Relaxed structures: Aea2 Si2CN4(100) on P3221 SiO2(10-11)

1 cell of Si2CN4(100) on 1 of SiO2(10-11), with [001] along [1-210]; the film is strained by +0.8% and −1.8% in the plane and +0.9% along its normal. The learned potential PET-MAD placed the film on the substrate, for up to three pairs of terminations. DFT then relaxed up to 6 Å on each side of the interface, with the rest of the substrate held and the rest of the film rigid, and the same atoms of each slab alone.

The interface (7 C, 28 N, 36 O and 32 Si atoms), relaxed in r2SCAN+rVV10:
103
Lattice="4.874 0 0 -2.437 6.8404 0 0 0 51.2" pbc="T T F"
O 3.217 0.142 6.897
O -1.694 5.485 7.044
Si 2.142 6.693 7.507
O 1.702 3.316 7.629
Si 2.88 4.304 8.087
O 0.51 1.047 8.241
Si 0.67 2.579 8.635
O -0.741 3.442 8.651
O 1.983 5.482 9.086
O 1.455 2.608 10.084
O 3.413 0.697 10.455
Si 1.172 5.924 10.476
O -0.284 5.261 10.677
Si 2.519 1.904 11.094
O 3.544 3.045 11.673
O 2.13 5.372 11.652
Si -1.305 4.657 11.799
O 1.675 1.264 12.309
O -0.762 5.041 13.268
Si 1.132 1.648 13.778
O 1.107 3.26 13.904
O -0.345 1.033 13.973
Si 0.173 4.455 14.449
O 2.092 1.036 14.926
O 1.107 5.65 14.994
Si 3.569 0.421 15.121
O -0.762 3.869 15.631
O 4.112 0.805 16.589
Si -1.305 4.253 17.099
O -1.33 5.864 17.226
O 2.092 3.638 17.294
Si 0.173 0.219 17.771
O -0.345 3.641 18.247
O 1.107 1.414 18.316
Si 1.132 3.026 18.442
O 1.675 6.474 18.953
O 1.675 3.41 19.911
Si 1.248 6.795 20.486
O 3.512 1.56 20.581
O -0.123 6.036 20.839
Si 2.56 2.755 21.082
O 2.314 6.319 21.607
O -1.374 3.915 21.688
Si -1.203 5.506 21.917
O 1.478 2.13 22.119
O 1.328 4.248 23.547
O -0.758 5.754 23.472
Si 0.961 2.64 23.554
O -0.591 2.301 23.914
Si 0.509 5.366 24.425
O 1.766 1.768 24.645
O 1.176 6.776 24.922
Si 3.326 1.563 25.013
O 0.284 4.42 25.729
N 3.384 2.442 26.517
Si -0.309 3.61 26.991
N 2.234 0.336 27.682
Si 2.342 2.023 27.836
C -0.601 6.052 27.792
N -0.991 4.901 27.895
N 0.763 2.684 27.994
N 3.133 2.497 29.314
Si -0.063 2.115 29.447
N 0.074 0.443 29.646
C 2.488 6.157 30.074
N 2.506 5.032 30.498
Si 2.36 3.351 30.622
N 0.697 2.917 30.752
N 3.117 2.913 32.117
Si -0.075 3.242 32.254
N 0.225 4.842 32.645
C 0.188 6.03 32.802
N 2.661 0.378 32.96
Si 2.362 1.978 33.352
N 0.68 2.307 33.489
N 3.117 2.305 34.866
Si -0.075 1.977 35.002
N 0.223 0.377 35.391
C 2.623 6.029 35.55
N 2.662 4.842 35.709
Si 2.362 3.242 36.1
N 0.68 2.914 36.236
N 3.117 2.913 37.613
Si -0.075 3.242 37.75
N 0.225 4.842 38.141
C 0.188 6.03 38.298
N 2.661 0.378 38.456
Si 2.362 1.978 38.848
N 0.68 2.307 38.985
N 3.131 2.353 40.342
Si -0.076 1.927 40.487
N 0.128 0.261 40.792
C 2.58 5.968 41.192
N 2.655 4.837 41.606
N 0.686 2.819 41.748
Si 2.372 3.168 41.666
N 3.146 2.482 43.079
Si -0.037 2.76 43.36
Si 2.206 1.32 43.886
N 0.084 4.346 44.009
C 0.269 5.517 44.025
N 0.561 6.706 44.059
N 0.687 1.61 44.314

The strained slab of Aea2 Si2CN4(100) alone (7 C, 28 N and 14 Si atoms), relaxed in r2SCAN+rVV10:
49
Lattice="4.874 0 0 -2.437 6.8404 0 0 0 30.72" pbc="T T F"
N 3.117 3.632 6.597
N 0.534 5.377 6.816
N 2.529 0.909 6.863
C 0.274 6.572 6.854
Si -0.234 3.922 7.005
Si 2.394 2.477 7.546
N 0.699 2.762 7.826
Si -0.072 2.058 9.233
N 3.116 2.407 9.155
N 0.222 0.387 9.271
C 2.581 6.098 9.7
N 2.554 4.965 10.108
Si 2.355 3.298 10.416
N 0.686 2.871 10.559
N 3.113 2.917 11.918
Si -0.079 3.245 12.055
N 0.22 4.845 12.445
C 0.184 6.034 12.603
N 2.657 0.381 12.761
Si 2.357 1.981 13.153
N 0.676 2.31 13.289
N 3.112 2.308 14.667
Si -0.08 1.98 14.803
N 0.218 0.38 15.192
C 2.619 6.032 15.351
N 2.657 4.845 15.51
Si 2.357 3.245 15.901
N 0.675 2.917 16.037
N 3.113 2.917 17.414
Si -0.079 3.245 17.551
N 0.22 4.845 17.941
C 0.184 6.034 18.099
N 2.657 0.381 18.257
Si 2.357 1.981 18.649
N 0.676 2.31 18.785
N 3.126 2.356 20.142
Si -0.08 1.93 20.288
N 0.123 0.264 20.592
C 2.575 5.971 20.992
N 2.651 4.84 21.407
N 0.681 2.822 21.548
Si 2.367 3.171 21.467
N 3.141 2.485 22.88
Si -0.042 2.764 23.161
Si 2.201 1.323 23.687
N 0.08 4.349 23.809
C 0.264 5.52 23.826
N 0.556 6.71 23.859
N 0.682 1.613 24.115

The interface (7 C, 28 N, 36 O and 32 Si atoms), relaxed in r2SCAN+rVV10:
103
Lattice="4.874 0 0 -2.437 6.8404 0 0 0 53.76" pbc="T T F"
O -0.618 2.595 7.386
Si 3.633 3.105 8.68
O -1.223 4.836 8.879
O 2.072 2.795 9.067
Si -1.845 5.871 9.842
O 1.151 0.482 9.938
Si 1.095 2.146 10.129
O -0.416 2.668 10.075
O 1.733 5.514 10.684
O 1.631 2.411 11.636
Si 1.123 5.906 12.158
O 3.544 0.659 12.261
O -0.387 5.304 12.253
Si 2.595 1.862 12.787
O 3.544 3.045 13.333
O 2.075 5.252 13.273
Si -1.305 4.657 13.459
O 1.675 1.264 13.969
O -0.762 5.041 14.927
Si 1.132 1.648 15.437
O -0.345 1.033 15.632
O 1.107 3.26 15.564
Si 0.173 4.455 16.109
O 2.092 1.036 16.586
O 1.107 5.65 16.654
Si 3.569 0.421 16.781
O -0.762 3.869 17.291
O 4.112 0.805 18.249
Si -1.305 4.253 18.759
O -1.33 5.864 18.886
O 2.092 3.638 18.954
Si 0.173 0.219 19.431
O -0.345 3.641 19.907
O 1.107 1.414 19.976
Si 1.132 3.026 20.102
O 1.675 6.474 20.612
O 1.675 3.41 21.571
Si 1.251 6.813 22.146
O 3.533 1.579 22.196
O -0.134 6.111 22.561
Si 2.606 2.782 22.725
O -1.313 3.927 23.317
O 2.294 6.277 23.256
Si -1.211 5.508 23.596
O 1.54 2.266 23.801
O 4.272 1.682 25.1
Si 0.873 2.344 25.248
O -0.895 5.655 25.191
O 0.857 3.866 25.824
O 1.806 1.438 26.199
Si 3.387 1.217 26.382
Si 0.141 5.199 26.364
O 1.143 6.453 26.622
O 3.939 2.186 27.515
N -0.507 4.865 28.033
Si -0.239 3.009 28.724
C -0.498 5.953 28.743
N 1.38 2.934 28.803
N 1.978 0.146 29.31
Si 2.11 1.949 29.878
N 3.781 2.348 30.09
Si -0.311 1.739 31.522
N 1.398 1.973 31.464
N 4.224 0.072 31.616
C 1.87 5.761 31.971
N 1.893 4.6 32.293
Si 2.141 2.962 32.677
N 3.82 2.584 32.831
N 1.39 2.629 34.193
Si -0.292 2.958 34.33
N -0.592 4.558 34.721
C -0.555 5.746 34.878
N 1.846 0.094 35.036
Si 2.145 1.694 35.428
N 3.827 2.023 35.565
N 1.39 2.021 36.942
Si -0.292 1.693 37.078
N 4.284 0.093 37.467
C 1.884 5.745 37.626
N 1.845 4.558 37.785
Si 2.145 2.958 38.176
N 3.827 2.63 38.312
N 1.39 2.629 39.689
Si -0.292 2.958 39.826
N -0.592 4.558 40.216
C -0.555 5.746 40.374
N 1.846 0.094 40.532
Si 2.145 1.694 40.924
N 3.827 2.023 41.06
N 1.376 2.069 42.417
Si -0.292 1.643 42.563
N 1.942 6.817 42.867
C 1.927 5.684 43.267
Si 2.135 2.884 43.742
N 1.852 4.553 43.682
N 3.821 2.535 43.823
N 1.361 2.197 45.155
Si -0.33 2.476 45.436
Si 2.301 1.036 45.962
N -0.452 4.061 46.084
C -0.636 5.233 46.101
N -0.928 6.422 46.134
N 3.82 1.325 46.39
